Relaxed structures from a DFT study of W at the coincidence interface of Ru(0001) with β-Si3N4(0001)

They can include metastable forms and reference structures, such as a clean host or a free molecule. Learned potentials proposed many of the starting structures, and made any amorphous part.

A periodic cell (N96Ru149Si72W), relaxed in r2SCAN with the first 67 atoms held:
318
Lattice="13.5215 0 0 -6.7608 11.71 0 0 0 24.551" pbc="T T T"
Ru 2.24 0.791 0.638
Ru 4.955 5.45 0.638
Ru -3.128 5.488 0.618
Ru -0.438 5.472 0.638
Ru 6.314 7.772 0.618
Ru -3.189 10.163 0.618
Ru 4.944 0.763 0.735
Ru -0.457 0.888 0.662
Ru -1.814 3.144 0.735
Ru 6.22 3.066 0.662
Ru 9.002 3.11 0.68
Ru 7.588 5.405 0.707
Ru -1.715 7.775 0.707
Ru 0.995 7.759 0.662
Ru 3.627 7.806 0.735
Ru -0.434 10.147 0.68
Ru -5.877 10.243 0.707
Ru 4.95 10.166 0.68
Ru 7.614 0.785 0.839
Ru 10.392 0.82 0.839
Ru 3.578 3.05 0.823
Ru 0.849 3.183 0.823
Ru 2.329 5.48 0.823
Ru -4.508 7.808 0.788
Ru 2.273 10.108 0.839
N 11.282 1.07 21.818
N 2.063 1.39 21.819
N 6.953 1.432 21.818
N 4.525 4.998 21.819
N 0.169 5.326 21.819
N 8.827 5.316 21.804
N -2.257 8.893 21.804
N 2.044 9.211 21.818
N 6.948 9.215 21.804
Si 9.543 3.704 21.879
Si -1.563 5.524 21.944
Si 5.563 6.399 21.944
Si 5.194 9.401 21.879
Si -1.219 10.318 21.879
Si -4.003 11.5 21.944
N 4.497 0.027 22.009
Si 5.221 1.648 21.953
Si -1.186 2.462 21.953
N -2.228 3.9 22.009
Si 2.723 7.603 21.953
N 4.488 7.787 22.009
N 9.013 0.001 23.216
Si 10.805 0.17 23.215
Si 7.971 1.469 23.215
N 8.974 2.833 23.203
N 2.252 3.904 23.213
Si 8.375 6.158 23.232
N -4.508 7.808 23.184
Si -2.761 8.08 23.232
Si 7.904 9.185 23.232
Si 1.502 10.075 23.215
N -0.181 10.261 23.203
N 4.724 10.329 23.203
Si 1.597 2.174 23.281
Si 4.079 4.202 23.281
Si 1.082 5.337 23.281
N -0.166 2.264 23.372
N 4.882 2.631 23.372
N -2.109 6.414 23.38
N 6.606 6.427 23.38
N 2.041 6.818 23.372
N -4.501 10.583 23.38
Ru 10.339 3.919 2.739
Ru 4.985 8.6 2.735
Ru -1.805 10.898 2.736
Ru 0.915 1.54 2.779
Ru 3.595 1.506 2.807
Ru 6.289 1.567 2.788
Ru 11.733 1.575 2.794
Ru -0.492 3.937 2.807
Ru 2.252 3.903 2.821
Ru 4.966 3.922 2.78
Ru 7.65 3.888 2.761
Ru -1.826 6.232 2.842
Ru 0.877 6.242 2.779
Ru 9.011 6.199 2.756
Ru 3.656 6.262 2.809
Ru 6.312 6.267 2.843
Ru -3.116 8.606 2.756
Ru -0.432 8.585 2.762
Ru 2.258 8.564 2.786
Ru 7.624 8.61 2.756
Ru -4.488 10.914 2.842
Ru 6.3 10.943 2.766
Ru 8.993 1.579 2.863
Ru 0.893 10.9 2.862
Ru 3.634 10.936 2.862
Ru 2.249 0.77 4.91
Ru 4.958 0.766 4.933
Ru 7.642 0.773 4.932
Ru 10.367 0.788 4.934
Ru 13.064 0.777 4.924
Ru 0.884 3.109 4.928
Ru 3.615 3.11 4.928
Ru 6.307 3.115 4.925
Ru 9.014 3.136 4.921
Ru 11.705 3.115 4.935
Ru 10.354 5.449 4.92
Ru -0.456 5.465 4.909
Ru 2.251 5.473 4.928
Ru 4.96 5.457 4.91
Ru 7.663 5.451 4.907
Ru -1.803 7.808 4.902
Ru 0.9 7.799 4.925
Ru 3.606 7.81 4.934
Ru 6.301 7.812 4.923
Ru 9.011 7.801 4.902
Ru -3.147 10.14 4.92
Ru -0.473 10.135 4.922
Ru 2.257 10.127 4.928
Ru 4.972 10.129 4.926
Ru 7.65 10.141 4.903
Ru 2.25 3.896 7.048
Ru 9.017 6.253 7.043
Ru -3.173 8.575 7.043
Ru 7.672 8.564 7.044
Ru 11.733 1.539 7.103
Ru 0.901 1.565 7.084
Ru 3.607 1.574 7.094
Ru 6.31 1.574 7.089
Ru 9.015 1.559 7.082
Ru -0.433 3.879 7.087
Ru 4.951 3.891 7.092
Ru 7.67 3.892 7.068
Ru 10.368 3.876 7.073
Ru -1.805 6.244 7.079
Ru 0.904 6.233 7.088
Ru 3.585 6.23 7.095
Ru 6.314 6.231 7.081
Ru -0.457 8.587 7.062
Ru 2.231 8.567 7.088
Ru 4.941 8.58 7.072
Ru -4.516 10.92 7.081
Ru -1.799 10.935 7.07
Ru 0.895 10.924 7.081
Ru 3.607 10.904 7.074
Ru 6.297 10.909 7.064
Ru 10.345 5.454 9.147
Ru -1.834 7.853 9.149
Ru -3.161 10.122 9.148
Ru 7.622 10.082 9.148
Ru 10.372 0.745 9.219
Ru 13.082 0.73 9.239
Ru 2.246 0.791 9.162
Ru 4.957 0.841 9.208
Ru 7.656 0.778 9.205
Ru -1.748 3.067 9.218
Ru 6.322 3.149 9.247
Ru 9.02 3.1 9.213
Ru -0.43 5.439 9.16
Ru 4.934 5.441 9.163
Ru 7.724 5.446 9.152
Ru 0.848 7.787 9.239
Ru 3.533 7.762 9.21
Ru 6.319 7.803 9.151
Ru 9.012 7.795 9.227
Ru -0.449 10.145 9.205
Ru 2.23 10.125 9.2
Ru 4.945 10.139 9.221
Ru 0.89 3.076 9.274
Ru 3.629 3.13 9.265
Ru 2.218 5.47 9.268
Ru -1.846 6.265 11.103
Ru 6.357 6.25 11.108
Ru -4.523 10.868 11.114
Ru 9.014 1.524 11.249
Ru 10.488 3.891 11.241
Ru 4.897 8.457 11.215
Ru -1.878 11.027 11.214
W 11.69 1.37 11.337
Ru 6.412 1.628 11.283
Ru 2.246 3.886 11.263
Ru 7.7 3.98 11.319
Ru 9.025 6.194 11.309
Ru -3.121 8.627 11.31
Ru -0.561 8.557 11.32
Ru 2.108 8.616 11.281
Ru 7.607 8.56 11.313
Ru 6.375 10.827 11.347
Ru 3.541 10.865 11.279
Ru 0.926 10.957 11.254
Ru 0.979 1.495 11.359
Ru 3.587 1.65 11.376
Ru -0.356 3.861 11.408
Ru 4.97 3.982 11.357
Ru 3.547 6.146 11.387
Ru 0.821 6.214 11.356
N 2.103 1.407 13.232
N 4.516 5.05 13.223
N 0.151 5.307 13.228
N 8.665 5.313 13.233
N -2.141 8.786 13.226
N 7.009 9.387 13.216
N 11.393 1.262 13.335
N 6.823 1.403 13.323
Si 5.114 1.567 13.333
Si 9.381 3.758 13.32
Si -1.582 5.628 13.284
Si 5.637 6.407 13.282
Si 2.88 7.579 13.324
N 2.187 9.159 13.308
Si 5.296 9.567 13.3
Si -1.141 10.182 13.306
Si -4.047 11.468 13.279
Si -1.165 2.715 13.398
N 11.138 4.023 13.399
N 4.645 7.908 13.358
N -2.25 11.58 13.354
N 9.041 0.037 14.537
N 2.266 3.928 14.522
Si 10.792 0.296 14.64
Si 7.927 1.415 14.623
Si 1.593 2.316 14.635
Si 4.001 4.138 14.619
Si 1.211 5.325 14.619
Si 8.284 6.23 14.644
N -4.502 7.831 14.579
Si -2.748 7.998 14.642
Si 7.998 9.267 14.634
Si 1.618 10.096 14.619
N 4.674 2.511 14.726
N 8.949 2.849 14.71
N 6.561 6.407 14.747
N 2.271 6.731 14.717
N -0.141 10.248 14.703
N 4.762 10.402 14.706
N -4.507 10.668 14.745
N -0.147 2.564 14.777
N -2.033 6.423 14.753
N 4.529 0.019 16.109
N 11.284 1.083 16.129
N 2.038 1.447 16.108
N 6.982 1.442 16.111
Si 5.23 1.64 16.142
Si 9.507 3.732 16.122
N -2.247 3.917 16.125
N 4.518 4.96 16.099
N 8.788 5.348 16.093
N 0.236 5.365 16.098
Si -1.525 5.534 16.146
Si 5.542 6.404 16.145
Si 2.75 7.637 16.139
N 4.506 7.839 16.108
N -2.239 8.868 16.094
N 2.053 9.256 16.108
N 6.99 9.266 16.087
Si 5.233 9.459 16.114
Si -1.19 10.293 16.116
Si -3.993 11.545 16.145
Si -1.192 2.502 16.176
N 9.022 0.017 17.527
Si 10.778 0.21 17.545
Si 7.974 1.441 17.538
Si 1.55 2.302 17.548
N 2.26 3.919 17.522
Si 4.018 4.108 17.538
Si 1.218 5.348 17.538
Si 8.301 6.206 17.531
N -4.502 7.822 17.518
Si -2.744 8.011 17.529
Si 7.979 9.251 17.526
Si 1.55 10.108 17.538
N -0.208 2.475 17.605
N 4.748 2.498 17.581
N 9.003 2.881 17.554
N -2.009 6.399 17.581
N 6.537 6.378 17.58
N 2.245 6.786 17.576
N -0.212 10.275 17.554
N 4.751 10.309 17.555
N -4.512 10.691 17.577
N 4.51 0.012 19.027
N 11.29 1.046 18.989
N 2.025 1.432 18.988
N 6.985 1.46 18.979
Si 5.224 1.63 19.025
Si -1.204 2.486 19.04
Si 9.516 3.725 18.992
N -2.248 3.915 19.034
N 4.524 4.95 18.984
N 8.779 5.335 18.968
N 0.227 5.36 18.981
Si -1.534 5.531 19.023
Si 5.552 6.389 19.024
Si 2.751 7.626 19.026
N 4.51 7.814 19.028
N -2.236 8.853 18.97
N 2.018 9.236 18.979
N 6.987 9.264 18.965
Si 5.225 9.431 18.988
Si -1.208 10.295 18.989
Si -4.006 11.531 19.024
N 9.015 0.005 20.439
Si 10.777 0.184 20.41
Si 7.977 1.441 20.408
Si 1.542 2.292 20.422
N 9.019 2.871 20.418
N 2.255 3.91 20.441
Si 4.013 4.099 20.417
Si 1.21 5.337 20.418
Si 8.298 6.2 20.399
N -4.506 7.812 20.417
Si -2.751 7.998 20.396
Si 7.976 9.239 20.397
Si 1.53 10.098 20.409
N -0.229 10.286 20.421
N 4.734 10.278 20.42
N -0.213 2.468 20.478
N 4.738 2.491 20.47
N -2.028 6.387 20.468
N 6.542 6.379 20.468
N 2.241 6.769 20.467
N -4.51 10.67 20.465

A periodic cell (N96Ru149Si72W), relaxed in r2SCAN with the first 67 atoms held:
318
Lattice="13.5215 0 0 -6.7608 11.71 0 0 0 24.551" pbc="T T T"
Ru 2.24 0.791 0.638
Ru 4.955 5.45 0.638
Ru -3.128 5.488 0.618
Ru -0.438 5.472 0.638
Ru 6.314 7.772 0.618
Ru -3.189 10.163 0.618
Ru 4.944 0.763 0.735
Ru -0.457 0.888 0.662
Ru -1.814 3.144 0.735
Ru 6.22 3.066 0.662
Ru 9.002 3.11 0.68
Ru 7.588 5.405 0.707
Ru -1.715 7.775 0.707
Ru 0.995 7.759 0.662
Ru 3.627 7.806 0.735
Ru -0.434 10.147 0.68
Ru -5.877 10.243 0.707
Ru 4.95 10.166 0.68
Ru 7.614 0.785 0.839
Ru 10.392 0.82 0.839
Ru 3.578 3.05 0.823
Ru 0.849 3.183 0.823
Ru 2.329 5.48 0.823
Ru -4.508 7.808 0.788
Ru 2.273 10.108 0.839
N 11.282 1.07 21.818
N 2.063 1.39 21.819
N 6.953 1.432 21.818
N 4.525 4.998 21.819
N 0.169 5.326 21.819
N 8.827 5.316 21.804
N -2.257 8.893 21.804
N 2.044 9.211 21.818
N 6.948 9.215 21.804
Si 9.543 3.704 21.879
Si -1.563 5.524 21.944
Si 5.563 6.399 21.944
Si 5.194 9.401 21.879
Si -1.219 10.318 21.879
Si -4.003 11.5 21.944
N 4.497 0.027 22.009
Si 5.221 1.648 21.953
Si -1.186 2.462 21.953
N -2.228 3.9 22.009
Si 2.723 7.603 21.953
N 4.488 7.787 22.009
N 9.013 0.001 23.216
Si 10.805 0.17 23.215
Si 7.971 1.469 23.215
N 8.974 2.833 23.203
N 2.252 3.904 23.213
Si 8.375 6.158 23.232
N -4.508 7.808 23.184
Si -2.761 8.08 23.232
Si 7.904 9.185 23.232
Si 1.502 10.075 23.215
N -0.181 10.261 23.203
N 4.724 10.329 23.203
Si 1.597 2.174 23.281
Si 4.079 4.202 23.281
Si 1.082 5.337 23.281
N -0.166 2.264 23.372
N 4.882 2.631 23.372
N -2.109 6.414 23.38
N 6.606 6.427 23.38
N 2.041 6.818 23.372
N -4.501 10.583 23.38
Ru 10.341 3.922 2.736
Ru 4.985 8.603 2.738
Ru -1.804 10.901 2.736
Ru 0.915 1.543 2.78
Ru 3.596 1.51 2.807
Ru 6.289 1.571 2.788
Ru 11.736 1.58 2.789
Ru -0.494 3.94 2.807
Ru 2.254 3.906 2.82
Ru 4.968 3.927 2.78
Ru 7.65 3.891 2.763
Ru -1.827 6.237 2.844
Ru 0.878 6.247 2.779
Ru 9.012 6.203 2.757
Ru 3.657 6.265 2.808
Ru 6.312 6.271 2.842
Ru -3.116 8.609 2.757
Ru -0.431 8.588 2.763
Ru 2.258 8.568 2.789
Ru 7.625 8.614 2.757
Ru -4.488 10.918 2.844
Ru 6.302 10.948 2.764
Ru 8.994 1.584 2.864
Ru 0.893 10.904 2.864
Ru 3.634 10.941 2.862
Ru 2.249 0.779 4.911
Ru 4.959 0.774 4.935
Ru 7.645 0.78 4.932
Ru 10.37 0.794 4.932
Ru 13.066 0.784 4.925
Ru 0.886 3.118 4.925
Ru 3.616 3.117 4.928
Ru 6.307 3.122 4.927
Ru 9.013 3.147 4.921
Ru 11.707 3.125 4.936
Ru -0.453 5.471 4.908
Ru 2.251 5.481 4.926
Ru 4.961 5.465 4.911
Ru 7.664 5.459 4.904
Ru 10.354 5.455 4.921
Ru -1.801 7.817 4.902
Ru 0.9 7.807 4.927
Ru 3.608 7.818 4.931
Ru 6.303 7.819 4.921
Ru 9.011 7.809 4.904
Ru -3.145 10.148 4.921
Ru -0.474 10.142 4.923
Ru 2.261 10.138 4.933
Ru 4.97 10.137 4.925
Ru 7.651 10.149 4.905
Ru 2.253 3.908 7.045
Ru 9.019 6.265 7.045
Ru -3.172 8.587 7.045
Ru 7.672 8.579 7.044
Ru 11.744 1.549 7.091
Ru 0.898 1.569 7.094
Ru 3.609 1.585 7.096
Ru 6.315 1.585 7.095
Ru 9.01 1.565 7.081
Ru -0.436 3.894 7.093
Ru 4.953 3.904 7.091
Ru 7.667 3.906 7.067
Ru 10.372 3.889 7.068
Ru 0.906 6.247 7.09
Ru 3.587 6.244 7.096
Ru 6.317 6.245 7.082
Ru -1.8 6.256 7.079
Ru -0.452 8.599 7.065
Ru 2.241 8.579 7.089
Ru 4.936 8.589 7.073
Ru -4.513 10.931 7.082
Ru -1.797 10.947 7.071
Ru 0.892 10.947 7.075
Ru 3.605 10.928 7.096
Ru 6.303 10.934 7.062
Ru 10.35 5.469 9.147
Ru -3.156 10.134 9.148
Ru 2.249 0.808 9.163
Ru 7.664 0.798 9.222
Ru 10.371 0.774 9.21
Ru 4.96 0.855 9.215
Ru -1.748 3.087 9.206
Ru 9.017 3.117 9.203
Ru 6.324 3.165 9.247
Ru -0.431 5.459 9.163
Ru 4.939 5.455 9.165
Ru 7.726 5.46 9.152
Ru 0.857 7.805 9.245
Ru 3.539 7.777 9.219
Ru 6.317 7.819 9.152
Ru 9.01 7.809 9.23
Ru -1.829 7.868 9.15
Ru 7.62 10.102 9.153
Ru -0.45 10.158 9.204
Ru 2.232 10.152 9.213
Ru 4.944 10.154 9.229
Ru -0.427 0.748 9.255
Ru 0.9 3.091 9.262
Ru 3.634 3.142 9.266
Ru 2.222 5.483 9.263
Ru -1.843 6.279 11.11
Ru 6.37 6.264 11.114
Ru -4.513 10.885 11.111
Ru 10.497 3.909 11.216
Ru 4.887 8.464 11.236
Ru -1.882 11.039 11.218
Ru 11.729 1.429 11.283
Ru 9.029 1.537 11.271
Ru 6.426 1.648 11.29
Ru 2.251 3.904 11.26
Ru 7.687 4.008 11.327
Ru 9.044 6.196 11.309
Ru -3.122 8.637 11.31
Ru -0.55 8.577 11.321
Ru 2.132 8.648 11.289
Ru 7.605 8.594 11.305
W 3.555 10.921 11.273
Ru 6.394 10.867 11.345
Ru 0.902 10.991 11.273
Ru 0.969 1.508 11.364
Ru 3.565 1.665 11.387
Ru -0.347 3.912 11.374
Ru 4.969 3.994 11.354
Ru 0.821 6.212 11.355
Ru 3.544 6.167 11.377
N 2.106 1.388 13.225
N 4.512 5.026 13.225
N 0.153 5.297 13.223
N 8.674 5.285 13.226
N -2.147 8.766 13.223
N 7.015 9.375 13.228
N 11.307 1.193 13.33
N 6.82 1.379 13.324
Si 5.109 1.545 13.332
Si -1.213 2.594 13.328
Si 9.379 3.719 13.309
Si -1.583 5.582 13.282
Si 5.637 6.376 13.285
Si 2.878 7.562 13.333
N 2.209 9.149 13.329
Si 5.309 9.528 13.327
Si -1.144 10.161 13.307
Si -4.043 11.447 13.285
N 11.144 3.967 13.357
N 4.647 7.875 13.368
N -2.249 11.559 13.36
N 2.255 3.906 14.52
N 9.019 0.004 14.56
Si 10.771 0.254 14.645
Si 7.92 1.393 14.63
Si 1.571 2.295 14.619
Si 3.992 4.113 14.619
Si 1.205 5.306 14.617
Si 8.285 6.204 14.64
N -4.503 7.806 14.578
Si -2.749 7.97 14.637
Si 8.001 9.244 14.643
Si 1.607 10.07 14.634
N -0.176 2.513 14.724
N 4.671 2.49 14.726
N 8.935 2.832 14.71
N -2.044 6.388 14.744
N 6.562 6.377 14.748
N 2.267 6.711 14.722
N -0.15 10.22 14.708
N 4.753 10.364 14.721
N -4.508 10.648 14.748
N 4.522 0.001 16.112
N 11.273 1.058 16.124
N 2.025 1.432 16.098
N 6.975 1.424 16.116
Si 5.224 1.623 16.144
Si -1.202 2.475 16.145
Si 9.501 3.712 16.119
N 11.267 3.894 16.112
N 4.512 4.939 16.097
N 0.231 5.342 16.096
N 8.787 5.329 16.093
Si -1.531 5.509 16.143
Si 5.541 6.379 16.145
Si 2.747 7.616 16.145
N 4.504 7.813 16.116
N -2.241 8.844 16.09
N 2.046 9.232 16.119
N 6.988 9.244 16.094
Si 5.229 9.433 16.127
Si -1.198 10.272 16.117
Si -4 11.531 16.146
N 9.017 0.001 17.533
Si 10.774 0.194 17.546
Si 7.97 1.426 17.54
Si 1.541 2.288 17.539
N 2.255 3.904 17.521
Si 4.012 4.093 17.538
Si 1.213 5.331 17.538
Si 8.299 6.191 17.529
N -4.504 7.807 17.52
Si -2.746 7.993 17.528
Si 7.977 9.236 17.531
Si 1.544 10.092 17.542
N -0.217 2.461 17.583
N 4.742 2.484 17.582
N 8.998 2.867 17.555
N -2.013 6.381 17.577
N 6.536 6.36 17.579
N 2.241 6.768 17.582
N -0.218 10.261 17.555
N 4.747 10.293 17.56
N -4.516 10.679 17.579
N 4.506 0.003 19.029
N 11.289 1.037 18.985
N 2.018 1.423 18.984
N 6.982 1.452 18.982
Si 5.221 1.621 19.027
Si -1.206 2.477 19.028
Si 9.514 3.715 18.99
N -2.25 3.905 19.029
N 4.521 4.94 18.983
N 0.224 5.349 18.982
N 8.778 5.326 18.968
Si -1.536 5.52 19.022
Si 5.55 6.378 19.023
Si 2.749 7.615 19.028
N 4.507 7.804 19.03
N -2.238 8.842 18.967
N 2.015 9.224 18.983
N 6.986 9.254 18.968
Si 5.222 9.421 18.993
Si -1.212 10.286 18.989
Si -4.01 11.523 19.024
N 9.014 0.001 20.44
Si 10.777 0.181 20.41
Si 7.976 1.437 20.409
Si 1.539 2.287 20.419
N 9.019 2.867 20.42
N 2.253 3.905 20.441
Si 4.011 4.095 20.418
Si 1.209 5.332 20.418
Si 8.297 6.195 20.397
N -4.507 7.808 20.418
Si -2.752 7.993 20.397
Si 7.977 9.235 20.398
Si 1.528 10.094 20.409
N -0.231 10.281 20.42
N 4.733 10.274 20.421
N -0.216 2.464 20.471
N 4.736 2.486 20.47
N -2.029 6.382 20.466
N 6.541 6.374 20.467
N 2.24 6.763 20.471
N -4.512 10.666 20.467

A slab (N96Ru149Si72W), relaxed in r2SCAN with the first 67 atoms held:
318
Lattice="13.5215 0 0 -6.7608 11.71 0 0 0 35.77" pbc="T T F"
N 11.282 1.07 15.294
N 2.063 1.39 15.295
N 6.953 1.432 15.294
N 4.525 4.998 15.295
N 0.169 5.326 15.295
N 8.827 5.316 15.28
N -2.257 8.893 15.28
N 2.044 9.211 15.294
N 6.948 9.215 15.28
Si 5.221 1.648 15.429
Si -1.186 2.462 15.429
Si 9.543 3.704 15.356
Si -1.563 5.524 15.421
Si 5.563 6.399 15.421
Si 2.723 7.604 15.429
Si 5.194 9.401 15.356
Si -1.219 10.318 15.356
Si -4.003 11.5 15.421
N 4.496 0.027 15.486
N -2.228 3.9 15.486
N 4.488 7.787 15.486
N 9.013 0.001 16.692
Si 10.805 0.17 16.692
Si 7.971 1.469 16.692
N 8.974 2.833 16.679
N 2.252 3.904 16.69
Si 8.375 6.158 16.708
N -4.508 7.808 16.66
Si -2.761 8.08 16.708
Si 7.904 9.185 16.708
Si 1.502 10.075 16.692
N -0.181 10.261 16.679
N 4.724 10.329 16.679
Si 1.597 2.174 16.758
N -0.166 2.264 16.848
N 4.882 2.631 16.848
Si 4.079 4.202 16.758
Si 1.082 5.337 16.758
N 2.041 6.818 16.848
N -2.109 6.414 16.856
N 6.606 6.427 16.856
N -4.501 10.583 16.856
Ru -3.128 5.488 18.645
Ru 6.313 7.772 18.645
Ru -3.189 10.163 18.645
Ru 2.24 0.791 18.666
Ru -0.457 0.888 18.69
Ru 6.22 3.066 18.69
Ru 9.002 3.11 18.708
Ru 4.955 5.45 18.666
Ru 7.588 5.405 18.734
Ru -0.438 5.472 18.666
Ru -1.716 7.775 18.734
Ru 0.995 7.76 18.69
Ru -0.434 10.147 18.708
Ru -5.877 10.243 18.734
Ru 4.95 10.166 18.708
Ru 4.944 0.763 18.763
Ru 3.578 3.05 18.85
Ru -1.814 3.144 18.763
Ru 0.849 3.183 18.85
Ru 2.329 5.48 18.85
Ru -4.508 7.808 18.815
Ru 3.627 7.806 18.763
Ru 7.614 0.785 18.866
Ru 10.392 0.82 18.866
Ru 2.272 10.108 18.866
N 4.504 0.002 6.499
N -2.253 3.906 6.499
N 4.506 7.806 6.499
N 11.256 1.064 6.699
N 2.05 1.436 6.705
N 6.972 1.412 6.699
N 4.492 4.963 6.705
N 0.216 5.314 6.705
N 8.81 5.338 6.693
N -2.268 8.867 6.693
N 2.051 9.238 6.699
N 6.976 9.219 6.693
Si 2.809 0.046 6.944
Si 5.39 1.449 6.945
Si 12.079 2.415 6.944
Si 9.57 3.949 6.933
Si -1.367 5.352 6.944
Si 5.316 6.315 6.944
Si 2.81 7.849 6.944
Si 5.393 9.256 6.933
Si -1.444 10.22 6.933
Si 10.762 0.187 8.048
Si 7.978 1.423 8.048
Si 8.298 6.202 8.045
Si -2.76 7.992 8.045
Si 7.98 9.23 8.045
Si 1.539 10.103 8.048
N 9.013 0.001 8.076
Si 1.538 2.298 8.057
N 9.059 2.851 8.139
N 2.252 3.905 8.086
Si 4.001 4.089 8.057
Si 1.219 5.327 8.057
N -4.508 7.808 8.07
N 4.697 10.246 8.139
N -0.239 10.326 8.139
N 4.696 2.439 8.154
N -0.238 2.521 8.153
N -2.063 6.343 8.15
N 6.522 6.423 8.15
N 2.3 6.753 8.153
N -4.462 10.658 8.15
N 4.505 0.001 9.552
N 11.294 1.003 9.568
N 1.978 1.429 9.575
N 7.005 1.476 9.568
Si 5.248 1.623 9.622
Si -1.221 2.451 9.622
Si 9.491 3.737 9.605
N -2.255 3.905 9.552
N 4.534 4.905 9.575
N 8.739 5.332 9.562
N 0.245 5.38 9.575
Si -1.512 5.526 9.62
Si 5.539 6.354 9.62
Si 2.731 7.639 9.622
N 4.507 7.807 9.552
N -2.227 8.808 9.562
N 1.98 9.235 9.568
N 7.007 9.283 9.562
Si 5.249 9.43 9.605
Si -1.222 10.257 9.605
Si -4.031 11.544 9.62
N 9.013 0.001 11.018
Si 10.769 0.186 11.004
Si 7.976 1.429 11.004
Si 1.534 2.293 11.013
N -0.229 2.47 11.049
N 4.736 2.473 11.049
N 9.012 2.868 11.026
N 2.252 3.905 11.024
Si 4.007 4.088 11.013
Si 1.216 5.333 11.013
Si 8.294 6.198 10.998
N -2.024 6.376 11.046
N 6.531 6.372 11.046
N 2.251 6.771 11.049
N -4.508 7.808 11.004
Si -2.754 7.99 10.998
Si 7.979 9.236 10.998
Si 1.534 10.099 11.004
N -0.229 10.277 11.026
N 4.736 10.279 11.026
N -4.51 10.675 11.046
N 11.289 1.031 12.449
N 6.984 1.457 12.449
N 8.771 5.327 12.44
N -2.239 8.838 12.44
N 2.007 9.226 12.449
N 6.986 9.258 12.44
N 4.503 0.003 12.497
N 2.009 1.422 12.458
Si 5.223 1.619 12.5
Si -1.212 2.475 12.5
Si 9.512 3.72 12.466
N -2.252 3.906 12.497
N 4.525 4.935 12.458
N 0.224 5.357 12.458
Si -1.535 5.52 12.496
Si 5.546 6.377 12.496
Si 2.747 7.62 12.5
N 4.506 7.804 12.497
Si 5.224 9.419 12.466
Si -1.218 10.284 12.466
Si -4.014 11.527 12.496
N 9.013 0.001 13.916
Si 10.776 0.182 13.882
Si 7.975 1.437 13.882
Si 1.538 2.287 13.895
N -0.219 2.464 13.943
N 4.736 2.485 13.943
N 9.019 2.868 13.893
N 2.252 3.905 13.923
Si 4.011 4.094 13.895
Si 1.209 5.333 13.895
Si 8.296 6.196 13.872
N -2.031 6.381 13.939
N 6.539 6.376 13.939
N 2.241 6.765 13.943
N -4.508 7.808 13.895
Si -2.753 7.993 13.872
Si 7.975 9.235 13.872
Si 1.528 10.094 13.882
N -0.233 10.283 13.894
N 4.732 10.273 13.893
N -4.511 10.667 13.939
Ru 0.913 1.538 20.811
Ru 3.592 1.502 20.828
Ru 6.285 1.565 20.814
Ru 11.735 1.574 20.819
Ru -0.495 3.941 20.832
Ru 4.968 3.924 20.808
Ru 7.649 3.887 20.795
Ru 10.339 3.92 20.766
Ru 0.873 6.241 20.807
Ru 9.008 6.202 20.79
Ru 3.661 6.26 20.828
Ru -3.117 8.602 20.791
Ru -0.434 8.583 20.794
Ru 2.259 8.561 20.817
Ru 4.985 8.598 20.767
Ru 7.627 8.608 20.789
Ru -1.806 10.895 20.767
Ru 6.303 10.946 20.795
Ru 8.989 1.58 20.887
Ru 2.253 3.902 20.853
Ru -1.828 6.235 20.871
Ru 6.312 6.27 20.872
Ru -4.49 10.91 20.872
Ru 0.893 10.897 20.888
Ru 3.634 10.935 20.89
Ru 2.25 0.769 22.939
Ru 0.881 3.122 22.942
Ru 3.618 3.11 22.947
Ru -0.457 5.471 22.945
Ru 2.257 5.483 22.947
Ru 4.964 5.464 22.944
Ru 7.665 5.46 22.939
Ru 10.347 5.46 22.946
Ru -1.802 7.81 22.941
Ru 6.312 7.823 22.947
Ru -3.143 10.139 22.946
Ru 4.973 10.139 22.947
Ru 7.659 10.149 22.933
Ru 4.964 0.764 22.965
Ru 7.644 0.776 22.958
Ru 10.367 0.792 22.951
Ru 13.067 0.781 22.97
Ru 6.306 3.117 22.953
Ru 9.012 3.143 22.952
Ru 11.703 3.132 22.957
Ru 0.906 7.808 22.954
Ru 3.616 7.816 22.965
Ru 9.014 7.804 22.959
Ru -0.47 10.137 22.955
Ru 2.264 10.139 22.958
Ru 0.913 1.563 25.102
Ru 3.603 1.555 25.111
Ru 6.306 1.562 25.113
Ru 9.012 1.557 25.116
Ru 11.713 1.563 25.106
Ru -0.451 3.896 25.108
Ru 2.251 3.901 25.089
Ru 4.953 3.9 25.112
Ru 7.661 3.901 25.108
Ru 10.363 3.904 25.113
Ru -1.809 6.242 25.116
Ru 0.901 6.238 25.112
Ru 3.608 6.237 25.108
Ru 6.31 6.246 25.115
Ru 9.009 6.24 25.101
Ru -3.155 8.581 25.102
Ru -0.453 8.581 25.106
Ru 2.251 8.576 25.114
Ru 4.959 8.586 25.114
Ru 7.663 8.586 25.104
Ru -4.511 10.925 25.115
Ru -1.805 10.921 25.113
Ru 0.9 10.924 25.116
Ru 3.61 10.928 25.114
Ru 6.311 10.914 25.103
Ru 2.262 0.768 27.244
Ru 7.651 0.777 27.242
Ru 10.357 0.767 27.248
Ru 0.897 3.13 27.248
Ru 3.605 3.117 27.244
Ru 6.308 3.12 27.249
Ru 9.011 3.12 27.244
Ru -0.452 5.457 27.235
Ru 2.26 5.468 27.243
Ru 4.958 5.459 27.236
Ru 7.661 5.46 27.239
Ru 10.356 5.47 27.245
Ru -1.804 7.804 27.237
Ru 0.896 7.801 27.246
Ru 6.311 7.802 27.244
Ru -5.848 10.137 27.247
Ru -3.159 10.141 27.241
Ru -0.452 10.138 27.238
Ru 2.254 10.144 27.241
Ru 4.946 10.141 27.249
W -0.45 0.778 27.285
Ru 4.966 0.776 27.253
Ru -1.802 3.131 27.259
Ru 3.603 7.791 27.254
Ru 9.017 7.792 27.257
Ru 3.62 1.547 29.287
Ru 8.998 1.549 29.287
Ru 0.909 1.563 29.311
Ru 6.31 1.562 29.293
Ru 11.709 1.56 29.311
Ru -0.452 3.904 29.295
Ru 2.256 3.913 29.28
Ru 4.952 3.894 29.29
Ru 7.664 3.897 29.289
Ru 10.361 3.915 29.287
Ru -1.803 6.243 29.292
Ru 0.903 6.242 29.287
Ru 3.608 6.237 29.293
Ru 6.307 6.24 29.295
Ru 9.008 6.237 29.295
Ru -3.153 8.581 29.29
Ru -0.454 8.582 29.287
Ru 2.248 8.578 29.288
Ru 4.949 8.572 29.288
Ru 7.671 8.572 29.288
Ru -4.503 10.922 29.3
Ru -1.803 10.918 29.287
Ru 0.899 10.921 29.287
Ru 3.597 10.921 29.296
Ru 6.31 10.909 29.312
